Relaxed structures from a DFT study of the coincidence interface of Rh(111) with N-terminated TiN(111)

They can include metastable forms and reference structures, such as a clean host or a free molecule. Learned potentials proposed many of the starting structures, and made any amorphous part.

A periodic cell (N52Rh97Ti39), relaxed in r2SCAN with the first 42 atoms held:
188
Lattice="10.7495 0 0 -5.3747 9.3093 0 -5.3747 3.1031 21.6533" pbc="T T T"
Rh 3.018 0.235 0.91
Rh 5.771 0.269 0.939
Rh 8.455 0.335 0.935
Rh 0.345 0.355 0.91
Rh 4.32 2.531 0.935
Rh -1.061 2.723 0.939
Rh 1.587 2.654 0.86
Rh 2.928 4.856 0.932
Rh 5.605 4.888 0.939
Rh -2.46 5.014 0.935
Rh 0.249 5.057 0.932
Rh 4.34 7.216 0.86
Rh -3.797 7.29 0.91
Rh -0.988 7.319 0.86
Rh 1.763 7.277 0.932
Rh 7.021 2.627 0.961
Ti 5.374 3.112 19.745
Ti -2.484 3.81 19.745
Ti -4.519 5.936 19.748
Ti -0.823 9.596 19.748
Ti -8.7 10.267 19.745
Ti -5.842 10.967 19.748
Ti 0.38 4.551 19.756
Ti 3.301 5.223 19.756
Ti -1.626 6.723 19.797
Ti 1.259 7.416 19.756
Ti -6.606 8.067 19.797
Ti -2.952 11.709 19.797
Ti -3.728 8.833 19.89
N 1.647 5.73 20.635
N 3.7 3.566 20.686
N -1.254 5.034 20.686
N -6.202 6.382 20.683
N -0.368 7.916 20.683
N -8.255 8.59 20.686
N -4.614 12.201 20.683
N -4.146 4.289 20.815
N -3.282 7.118 20.805
N -5.437 9.304 20.805
N -2.466 10.077 20.805
N 0.416 10.743 20.815
N -7.455 11.467 20.815
Rh 2.977 1.825 3.077
Rh 5.681 1.843 3.097
Rh 0.292 1.863 3.083
Rh 8.368 1.86 3.098
Rh 4.307 4.133 3.077
Rh -1.066 4.213 3.1
Rh 1.611 4.166 3.075
Rh 7.012 4.178 3.094
Rh -2.396 6.534 3.082
Rh 0.306 6.547 3.083
Rh 3.022 6.483 3.07
Rh 5.677 6.489 3.074
Rh -3.724 8.834 3.102
Rh -1.025 8.841 3.087
Rh 1.687 8.84 3.099
Rh 4.365 8.833 3.076
Rh -1.039 1.072 5.249
Rh 5.657 3.415 5.246
Rh 4.334 5.717 5.225
Rh -5.065 8.048 5.241
Rh 1.651 1.074 5.253
Rh 4.332 1.071 5.273
Rh 7.011 1.072 5.26
Rh -2.388 3.418 5.255
Rh 0.31 3.412 5.254
Rh 2.984 3.401 5.264
Rh -3.724 5.735 5.257
Rh -1.036 5.742 5.279
Rh 1.649 5.736 5.264
Rh 2.991 8.042 5.256
Rh -2.378 8.057 5.267
Rh 0.305 8.053 5.271
Rh -1.032 2.639 7.394
Rh 1.652 2.629 7.437
Rh 6.972 2.647 7.384
Rh 0.31 4.962 7.444
Rh 3.006 4.951 7.426
Rh 5.681 4.95 7.435
Rh 4.34 7.234 7.385
Rh -5.053 9.612 7.401
Rh 2.984 9.611 7.422
Rh 4.335 2.626 7.457
Rh -2.388 4.963 7.457
Rh -3.717 7.279 7.453
Rh -1.037 7.291 7.475
Rh 1.649 7.289 7.465
Rh -2.377 9.612 7.459
Rh 0.302 9.616 7.473
Rh -2.467 1.983 9.407
Rh -6.333 8.7 9.418
Rh 0.274 1.815 9.634
Rh 2.984 1.886 9.614
Rh -3.721 4.23 9.65
Rh -1.013 4.173 9.608
Rh 1.686 4.198 9.588
Rh 4.355 4.216 9.644
Rh -5.044 6.497 9.641
Rh 0.305 6.509 9.647
Rh 2.997 6.517 9.646
Rh -3.72 8.83 9.607
Rh 5.642 1.863 9.709
Rh -2.368 6.506 9.664
Rh -1.067 8.837 9.666
Rh 1.625 8.837 9.665
Rh -6.986 10.057 11.254
Rh -2.331 3.204 11.744
Rh 0.447 3.49 11.687
Rh -3.647 10.373 11.731
Rh 3.092 3.482 11.826
Rh -1.055 5.608 11.847
Rh 1.644 5.714 11.813
Rh 4.367 5.836 11.849
Rh 0.146 7.991 11.839
Rh -5.197 8.209 11.817
Rh 5.76 3.498 11.858
Rh -3.68 5.705 11.895
Rh -2.495 7.997 11.869
Rh -1.134 10.433 11.889
Rh 2.798 7.952 11.959
Rh 1.4 10.343 11.999
Rh -5.754 10.914 13.021
N -3.3 7.148 13.637
N -2.511 10.033 13.627
N -4.172 4.317 13.666
N -5.377 9.147 13.73
N 0.397 10.706 13.723
N -2.119 2.227 13.773
N 0.824 2.972 13.788
N 3.654 3.54 13.761
N -1.25 5.049 13.772
N 1.648 5.73 13.808
N 4.537 6.401 13.775
N -0.401 7.897 13.761
N 2.53 8.595 13.816
Ti 4.916 4.724 14.646
Ti -3.73 2.636 14.657
Ti 2.045 4.051 14.733
Ti -2.943 5.512 14.693
Ti -0.005 6.237 14.686
Ti 2.904 6.896 14.717
Ti -4.967 7.615 14.725
Ti -2.075 8.328 14.695
Ti 0.85 9.055 14.699
Ti -1.256 11.171 14.695
Ti -0.863 3.443 14.764
Ti -7.035 9.748 14.842
Ti -4.059 10.471 14.795
N 5.368 3.101 16.014
N -2.502 3.84 16.043
N -4.547 5.965 16.037
N -1.667 6.694 16.034
N -3.709 8.823 16.05
N -0.844 9.543 16.03
N 2.053 10.26 16.044
N 2.478 2.367 16.053
N 0.394 4.549 16.084
N 3.298 5.244 16.058
N 1.23 7.397 16.063
N -6.613 8.1 16.076
N -5.779 10.968 16.086
Ti 3.716 3.551 17.232
Ti -4.154 4.283 17.222
Ti -1.278 5.043 17.245
Ti 1.641 5.73 17.241
Ti -6.185 6.43 17.238
Ti -0.427 7.9 17.231
Ti 0.419 10.744 17.223
Ti -7.455 11.47 17.245
Ti 0.798 2.844 17.26
Ti -3.307 7.179 17.263
Ti 2.483 8.602 17.258
Ti -5.364 9.297 17.284
Ti -2.482 10.02 17.271
N -0.845 3.343 18.434
N 2.058 4.055 18.411
N -5.789 4.766 18.425
N -2.909 5.487 18.44
N -0.012 6.216 18.41
N 2.892 6.918 18.41
N 0.819 9.08 18.429
N -1.238 11.218 18.441
N -9.105 11.936 18.443
N -4.957 7.64 18.476
N -2.081 8.358 18.47
N -7.039 9.791 18.451
N -4.138 10.492 18.478

A periodic cell (N52Rh97Ti39), relaxed in r2SCAN with the first 42 atoms held:
188
Lattice="10.7495 0 0 -5.3747 9.3093 0 -5.3747 3.1031 21.6533" pbc="T T T"
Rh 3.018 0.235 0.91
Rh 5.771 0.269 0.939
Rh 8.455 0.334 0.935
Rh 0.345 0.355 0.91
Rh 4.32 2.531 0.935
Rh -1.061 2.722 0.939
Rh 1.587 2.654 0.86
Rh 2.928 4.855 0.932
Rh 5.605 4.888 0.939
Rh -2.46 5.014 0.935
Rh 0.249 5.057 0.932
Rh 4.34 7.216 0.86
Rh -3.797 7.289 0.91
Rh -0.987 7.319 0.86
Rh 1.763 7.277 0.932
Rh 7.022 2.627 0.961
Ti 5.375 3.112 19.745
Ti -2.484 3.81 19.745
Ti -4.519 5.935 19.748
Ti -0.823 9.596 19.748
Ti -8.7 10.267 19.745
Ti -5.842 10.967 19.748
Ti 0.38 4.551 19.756
Ti 3.301 5.222 19.756
Ti -1.625 6.723 19.797
Ti 1.259 7.416 19.756
Ti -6.606 8.067 19.797
Ti -2.952 11.708 19.797
Ti -3.728 8.833 19.89
N 1.647 5.73 20.635
N 3.7 3.565 20.686
N -1.254 5.034 20.686
N -6.202 6.382 20.683
N -0.368 7.916 20.683
N -8.255 8.59 20.686
N -4.613 12.201 20.683
N -4.146 4.288 20.815
N -3.282 7.117 20.805
N -5.437 9.304 20.805
N -2.466 10.077 20.805
N 0.416 10.743 20.815
N -7.455 11.467 20.815
Rh 2.974 1.826 3.079
Rh 5.682 1.841 3.089
Rh 0.292 1.861 3.079
Rh 8.372 1.859 3.089
Rh 4.319 4.14 3.095
Rh -1.066 4.211 3.095
Rh 1.61 4.163 3.082
Rh 7.011 4.18 3.089
Rh -2.397 6.532 3.079
Rh 0.309 6.545 3.082
Rh 3.022 6.481 3.082
Rh 5.675 6.49 3.079
Rh -3.728 8.833 3.1
Rh -1.026 8.838 3.079
Rh 1.687 8.838 3.095
Rh 4.364 8.831 3.079
Rh 1.645 1.078 5.249
Rh -5.073 8.054 5.249
Rh -2.381 8.057 5.249
Rh -1.047 1.074 5.251
Rh 4.337 1.081 5.251
Rh 7.022 1.077 5.251
Rh -2.387 3.402 5.251
Rh 0.302 3.41 5.259
Rh 2.985 3.409 5.268
Rh 5.679 3.4 5.251
Rh -3.724 5.725 5.251
Rh -1.033 5.731 5.268
Rh 1.647 5.73 5.269
Rh 4.328 5.725 5.259
Rh 2.987 8.049 5.268
Rh 0.31 8.054 5.259
Rh -1.059 2.627 7.428
Rh 1.644 2.634 7.43
Rh 4.354 2.636 7.431
Rh 7.022 2.627 7.439
Rh -2.386 4.932 7.431
Rh 5.687 4.938 7.428
Rh -3.723 7.276 7.413
Rh -1.033 7.28 7.43
Rh 4.329 7.275 7.43
Rh -5.079 9.607 7.413
Rh -2.382 9.616 7.413
Rh 0.312 9.624 7.428
Rh 2.972 9.621 7.431
Rh 0.299 4.951 7.459
Rh 2.995 4.951 7.459
Rh 1.647 7.286 7.459
Rh 0.254 1.851 9.542
Rh -5.047 6.463 9.542
Rh -1.016 8.876 9.542
Rh 3.044 1.884 9.552
Rh -1.031 4.145 9.641
Rh 1.649 4.185 9.633
Rh 4.358 4.202 9.641
Rh -2.382 6.442 9.552
Rh 0.308 6.5 9.633
Rh 2.983 6.504 9.633
Rh -3.728 8.833 9.573
Rh 1.614 8.841 9.641
Rh -6.471 8.862 9.552
Rh -2.404 1.821 9.673
Rh 5.662 1.883 9.673
Rh -3.692 4.176 9.673
Rh -5.28 7.931 11.52
Rh -2.171 7.94 11.52
Rh -3.733 10.628 11.52
Rh 3.082 3.474 11.831
Rh -1.024 5.615 11.831
Rh 1.647 5.73 11.805
Rh 2.883 8.1 11.831
Rh -2.318 3.272 11.859
Rh 0.33 3.384 11.864
Rh 5.758 3.525 11.859
Rh -3.638 5.797 11.936
Rh 4.337 5.762 11.864
Rh 0.274 8.043 11.864
Rh -6.402 10.272 11.936
Rh -1.144 10.429 11.936
Rh 1.501 10.392 11.859
Rh -3.728 8.833 13.087
N -2.034 2.185 13.675
N -4.192 4.314 13.675
N -3.351 7.023 13.741
N -5.484 9.411 13.741
N -2.349 10.064 13.741
N 0.417 10.69 13.675
N 0.809 2.851 13.765
N 3.667 3.541 13.763
N -1.258 5.074 13.763
N 1.647 5.73 13.788
N 4.559 6.443 13.765
N -0.427 7.895 13.765
N 2.532 8.573 13.763
Ti -3.728 2.627 14.578
Ti -0.849 3.401 14.661
Ti 2.05 4.057 14.685
Ti 4.911 4.732 14.661
Ti -2.944 5.491 14.74
Ti -0.003 6.217 14.685
Ti 2.894 6.915 14.685
Ti 0.878 9.056 14.661
Ti -7.014 9.825 14.74
Ti -1.226 11.183 14.74
Ti -5.035 7.588 14.821
Ti -1.996 8.323 14.821
Ti -4.152 10.588 14.821
N 5.376 3.104 16.011
N -2.491 3.813 16.011
N 0.405 4.542 16.05
N 3.296 5.247 16.05
N 1.24 7.399 16.05
N 2.056 10.272 16.011
N 2.473 2.395 16.067
N -4.57 5.961 16.063
N -1.654 6.682 16.067
N -6.628 8.112 16.067
N -3.728 8.833 16.102
N -0.82 9.539 16.063
N -5.794 10.998 16.063
Ti 3.715 3.555 17.238
Ti -4.148 4.279 17.22
Ti -1.27 5.026 17.238
Ti 1.647 5.73 17.221
Ti 2.496 8.608 17.238
Ti 0.426 10.746 17.22
Ti -7.461 11.474 17.22
Ti 0.798 2.874 17.253
Ti -6.205 6.422 17.253
Ti -3.31 7.181 17.293
Ti -0.402 7.893 17.253
Ti -5.367 9.297 17.293
Ti -2.506 10.02 17.293
N -0.846 3.341 18.428
N 2.057 4.058 18.408
N -5.788 4.765 18.428
N -2.905 5.481 18.445
N -0.006 6.21 18.408
N 2.889 6.921 18.408
N 0.825 9.083 18.428
N -7.042 9.796 18.445
N -1.237 11.222 18.445
N -9.103 11.936 18.433
N -4.962 7.643 18.481
N -2.08 8.359 18.481
N -4.141 10.497 18.481

A slab (N52Rh96Ti39), relaxed in r2SCAN with the first 42 atoms held:
187
Lattice="10.7495 0 0 -5.3747 9.3093 0 0 0 32.9546" pbc="T T F"
Ti 4.55 0.287 12.619
Ti 7.422 0.958 12.617
Ti -0.469 1.658 12.619
Ti 5.373 3.112 12.617
Ti 8.263 3.81 12.617
Ti 0.378 4.551 12.627
Ti 3.299 5.223 12.627
Ti 6.228 5.936 12.619
Ti 1.257 7.416 12.627
Ti 2.42 2.399 12.668
Ti -1.627 6.724 12.668
Ti 4.141 8.067 12.668
Ti -3.73 8.833 12.761
N 1.645 5.73 13.507
N 0.759 2.892 13.554
N 3.698 3.566 13.558
N -1.256 5.034 13.558
N 4.545 6.382 13.554
N -0.37 7.916 13.554
N 2.493 8.59 13.558
N 2.907 0.768 13.676
N 5.789 1.434 13.686
N 8.668 2.158 13.686
N 6.602 4.289 13.686
N -3.284 7.118 13.676
N 5.311 9.304 13.676
Rh 4.338 1.01 15.385
Rh 6.95 1.084 15.435
Rh 9.76 1.113 15.385
Rh 8.391 3.339 15.435
Rh 5.718 3.459 15.435
Rh 6.96 5.757 15.385
Rh 1.761 1.071 15.456
Rh 0.394 3.373 15.463
Rh 3.078 3.438 15.459
Rh -1.057 5.635 15.459
Rh 1.645 5.73 15.486
Rh 4.312 5.826 15.463
Rh -2.448 7.959 15.456
Rh 0.228 7.992 15.463
Rh 2.913 8.118 15.459
Rh 5.622 8.16 15.456
N 5.777 1.432 6.646
N 8.676 2.148 6.646
N 0.817 2.861 6.646
N 3.711 3.579 6.646
N 6.607 4.301 6.646
N -1.251 5.017 6.646
N 1.645 5.73 6.639
N 4.543 6.447 6.646
N -0.426 7.881 6.646
N 2.475 8.595 6.646
N 10.744 -0.001 6.657
N 2.882 0.715 6.657
N -3.317 7.166 6.657
Ti 9.091 0.48 7.415
Ti 1.231 1.195 7.425
Ti 4.124 1.907 7.415
Ti 7.02 2.627 7.403
Ti -0.835 3.346 7.407
Ti 2.057 4.058 7.404
Ti 4.949 4.774 7.407
Ti -2.906 5.494 7.415
Ti -0.009 6.209 7.404
Ti 2.887 6.922 7.404
Ti 5.779 7.639 7.425
Ti -2.075 8.356 7.425
Ti 0.821 9.07 7.407
N 7.434 0.955 8.944
N 5.364 3.104 8.944
N 8.261 3.822 8.944
N 0.406 4.534 8.944
N 3.3 5.255 8.944
N 1.229 7.401 8.944
N 4.533 0.24 8.956
N -0.419 1.667 8.956
N 2.467 2.384 8.955
N 6.195 5.974 8.956
N -1.664 6.691 8.955
N 4.132 8.115 8.955
N -3.73 8.833 8.973
Ti 1.645 5.73 10.048
Ti 10.748 -0.001 10.108
Ti 2.88 0.712 10.108
Ti 5.792 1.431 10.069
Ti 8.669 2.162 10.069
Ti 0.806 2.869 10.069
Ti 3.71 3.557 10.073
Ti 6.598 4.288 10.069
Ti -1.27 5.028 10.073
Ti 4.542 6.434 10.069
Ti -3.319 7.17 10.108
Ti -0.414 7.887 10.069
Ti 2.494 8.606 10.073
N 9.083 0.484 11.299
N 1.233 1.186 11.324
N 4.132 1.911 11.299
N 7.02 2.627 11.299
N -0.842 3.338 11.284
N 2.057 4.056 11.263
N 4.96 4.772 11.284
N -2.906 5.486 11.299
N -0.011 6.211 11.263
N 2.889 6.924 11.263
N 5.786 7.645 11.324
N -2.084 8.358 11.324
N 0.817 9.08 11.284
Rh 0.303 0.335 17.624
Rh 3.018 0.28 17.624
Rh 5.674 0.286 17.626
Rh 8.348 0.323 17.626
Rh -1.03 2.632 17.626
Rh 1.682 2.632 17.643
Rh 4.36 2.629 17.626
Rh 7.02 2.627 17.649
Rh -2.398 4.929 17.626
Rh 0.307 4.947 17.646
Rh 2.992 4.963 17.646
Rh 5.665 4.963 17.626
Rh -1.056 7.247 17.643
Rh -3.762 7.266 17.624
Rh 1.636 7.28 17.646
Rh 4.309 7.311 17.643
Rh 0.303 1.846 19.818
Rh 2.99 1.847 19.827
Rh 5.676 1.85 19.818
Rh 8.364 1.851 19.818
Rh -1.045 4.177 19.822
Rh 1.646 4.174 19.833
Rh 4.335 4.177 19.822
Rh 7.019 4.179 19.818
Rh -2.391 6.507 19.827
Rh 0.297 6.507 19.833
Rh 2.992 6.508 19.833
Rh 5.68 6.51 19.818
Rh -3.73 8.833 19.82
Rh -1.048 8.834 19.818
Rh 1.645 8.836 19.822
Rh 4.335 8.837 19.827
Rh 1.645 1.076 22.03
Rh 4.335 1.073 22.027
Rh 7.021 1.077 22.03
Rh 9.708 1.079 22.027
Rh 0.3 3.406 22.026
Rh 2.99 3.402 22.029
Rh 5.676 3.4 22.03
Rh 8.361 3.404 22.03
Rh -1.044 5.729 22.029
Rh 1.645 5.73 22.029
Rh 4.33 5.727 22.026
Rh 7.016 5.729 22.027
Rh -2.386 8.057 22.03
Rh 0.305 8.057 22.026
Rh 2.989 8.059 22.029
Rh 5.675 8.057 22.03
Rh 0.302 0.301 24.208
Rh 2.989 0.298 24.208
Rh 5.677 0.298 24.208
Rh 8.366 0.301 24.209
Rh -1.042 2.629 24.208
Rh 1.644 2.627 24.207
Rh 4.331 2.624 24.209
Rh 7.02 2.627 24.21
Rh -2.389 4.956 24.209
Rh 0.3 4.956 24.212
Rh 2.988 4.952 24.212
Rh 5.674 4.954 24.208
Rh -3.732 7.282 24.208
Rh -1.042 7.283 24.207
Rh 1.647 7.282 24.212
Rh 4.333 7.281 24.207
Rh 0.3 1.851 26.361
Rh 2.99 1.851 26.361
Rh 5.677 1.852 26.362
Rh 8.362 1.851 26.362
Rh -1.043 4.178 26.363
Rh 1.645 4.178 26.362
Rh 4.333 4.178 26.363
Rh 7.02 4.177 26.362
Rh -2.387 6.505 26.361
Rh 0.3 6.506 26.362
Rh 2.989 6.506 26.362
Rh 5.676 6.505 26.361
Rh -3.73 8.833 26.361
Rh -1.042 8.834 26.361
Rh 1.645 8.834 26.363
Rh 4.332 8.834 26.361

A slab (N52Rh96Ti39), relaxed in r2SCAN with the first 42 atoms held:
187
Lattice="10.7495 0 0 -5.3747 9.3093 0 0 0 32.5195" pbc="T T F"
Ti 4.551 0.287 14.419
Ti 7.424 0.958 14.416
Ti -0.467 1.658 14.419
Ti 5.374 3.112 14.416
Ti 8.265 3.81 14.416
Ti 0.38 4.551 14.426
Ti 3.301 5.223 14.426
Ti 6.23 5.936 14.419
Ti 1.259 7.416 14.426
Ti 2.422 2.399 14.467
Ti -1.626 6.723 14.467
Ti 4.143 8.067 14.467
Ti -3.728 8.833 14.56
N 1.647 5.73 15.306
N 0.761 2.892 15.353
N 3.7 3.566 15.357
N -1.254 5.034 15.357
N 4.547 6.382 15.353
N -0.368 7.916 15.353
N 2.494 8.59 15.357
N 2.909 0.768 15.476
N 5.791 1.434 15.486
N 8.669 2.158 15.486
N 6.604 4.289 15.486
N -3.282 7.118 15.476
N 5.313 9.304 15.476
Rh 4.34 1.01 17.184
Rh 6.952 1.083 17.234
Rh 9.762 1.113 17.184
Rh 8.393 3.338 17.234
Rh 5.719 3.458 17.234
Rh 6.962 5.757 17.184
Rh 1.763 1.071 17.256
Rh 0.396 3.372 17.263
Rh 3.08 3.438 17.259
Rh -1.055 5.634 17.259
Rh 1.647 5.73 17.285
Rh 4.313 5.826 17.263
Rh -2.447 7.959 17.256
Rh 0.23 7.992 17.263
Rh 2.915 8.117 17.259
Rh 5.623 8.16 17.256
Rh 1.571 5.839 6.538
Rh 2.756 8.244 6.548
Rh 6.684 1.227 6.625
Rh 9.436 1.207 6.635
Rh 0.325 3.443 6.607
Rh 3.045 3.596 6.578
Rh -1.089 5.703 6.573
Rh 4.266 6.008 6.576
Rh -2.541 8.142 6.629
Rh 0.096 8.109 6.573
Rh 5.48 8.364 6.636
Rh 1.606 1.193 6.652
Rh 4.141 1.157 6.682
Rh 8.291 3.449 6.726
Rh 5.689 3.753 6.658
Rh 6.981 5.952 6.688
N 2.879 0.758 8.273
N 8.733 2.167 8.277
N -3.314 7.167 8.263
N 5.807 1.406 8.379
N 0.793 2.889 8.405
N 3.659 3.559 8.409
N 6.534 4.281 8.392
N -1.25 5.098 8.402
N 1.637 5.75 8.448
N 4.516 6.409 8.437
N -0.394 7.91 8.421
N 2.524 8.577 8.425
N 5.381 9.277 8.384
Ti 1.234 1.204 9.34
Ti 7.034 2.626 9.31
Ti -0.856 3.403 9.318
Ti -2.942 5.503 9.328
Ti 5.773 7.615 9.339
Ti -2.077 8.372 9.332
Ti 0.88 9.084 9.342
Ti 9.137 0.489 9.351
Ti 4.137 1.887 9.351
Ti 2.023 4.063 9.354
Ti 4.907 4.718 9.354
Ti -0.02 6.254 9.368
Ti 2.895 6.916 9.384
N 8.258 3.824 10.646
N 4.521 0.24 10.681
N 7.445 0.959 10.678
N -0.41 1.669 10.682
N 2.463 2.377 10.699
N 5.363 3.091 10.677
N 0.402 4.543 10.706
N 3.294 5.248 10.719
N 6.198 5.981 10.687
N -1.676 6.701 10.688
N 1.233 7.408 10.717
N 4.14 8.127 10.701
N -3.721 8.834 10.692
Ti 2.871 0.719 11.92
Ti 5.786 1.437 11.873
Ti 8.665 2.16 11.864
Ti 0.797 2.852 11.89
Ti 3.707 3.563 11.895
Ti 6.608 4.288 11.864
Ti -1.273 5.025 11.877
Ti 1.638 5.73 11.897
Ti 4.561 6.437 11.897
Ti -3.302 7.18 11.907
Ti -0.419 7.904 11.892
Ti 2.493 8.609 11.9
Ti 5.38 9.294 11.915
N 9.088 0.49 13.098
N 1.232 1.186 13.127
N 4.134 1.91 13.099
N 7.023 2.628 13.096
N -0.847 3.341 13.082
N 2.054 4.053 13.069
N 4.963 4.768 13.088
N -2.908 5.486 13.096
N -0.015 6.215 13.068
N 2.893 6.924 13.07
N 5.791 7.644 13.126
N -2.085 8.362 13.125
N 0.821 9.086 13.089
Rh 0.305 0.336 19.423
Rh 3.02 0.28 19.423
Rh 5.674 0.286 19.426
Rh 8.348 0.325 19.425
Rh -1.028 2.631 19.426
Rh 1.685 2.631 19.442
Rh 4.363 2.629 19.425
Rh 7.021 2.627 19.448
Rh -2.399 4.927 19.425
Rh 0.309 4.946 19.447
Rh 2.994 4.964 19.446
Rh 5.667 4.963 19.426
Rh -1.058 7.246 19.442
Rh -3.761 7.266 19.423
Rh 1.635 7.28 19.447
Rh 4.31 7.313 19.442
Rh 0.302 1.844 21.625
Rh 2.988 1.848 21.635
Rh 8.364 1.85 21.625
Rh 5.676 1.852 21.625
Rh -1.045 4.177 21.629
Rh 1.645 4.174 21.639
Rh 4.336 4.176 21.629
Rh 7.022 4.179 21.625
Rh -2.388 6.509 21.634
Rh 0.298 6.509 21.639
Rh 2.994 6.508 21.639
Rh 5.683 6.51 21.625
Rh -3.729 8.833 21.629
Rh -1.048 8.837 21.625
Rh 1.646 8.837 21.629
Rh 4.337 8.834 21.634
Rh 1.644 1.078 23.811
Rh 4.336 1.074 23.807
Rh 7.021 1.077 23.81
Rh 9.706 1.079 23.807
Rh 0.299 3.404 23.805
Rh 2.991 3.403 23.81
Rh 5.677 3.401 23.809
Rh 8.362 3.403 23.809
Rh -1.043 5.728 23.809
Rh 1.645 5.73 23.81
Rh 4.333 5.727 23.805
Rh 7.017 5.727 23.807
Rh -2.384 8.057 23.811
Rh 0.304 8.059 23.805
Rh 2.988 8.06 23.81
Rh 5.675 8.056 23.811
Rh 0.305 0.302 25.963
Rh 2.989 0.296 25.963
Rh 5.678 0.297 25.963
Rh 8.367 0.302 25.963
Rh -1.041 2.63 25.963
Rh 1.646 2.625 25.963
Rh 4.333 2.623 25.963
Rh 7.02 2.627 25.964
Rh -2.39 4.956 25.963
Rh 0.299 4.957 25.966
Rh 2.988 4.952 25.966
Rh 5.673 4.954 25.963
Rh -3.733 7.284 25.963
Rh -1.045 7.282 25.963
Rh 1.648 7.282 25.966
Rh 4.334 7.284 25.963
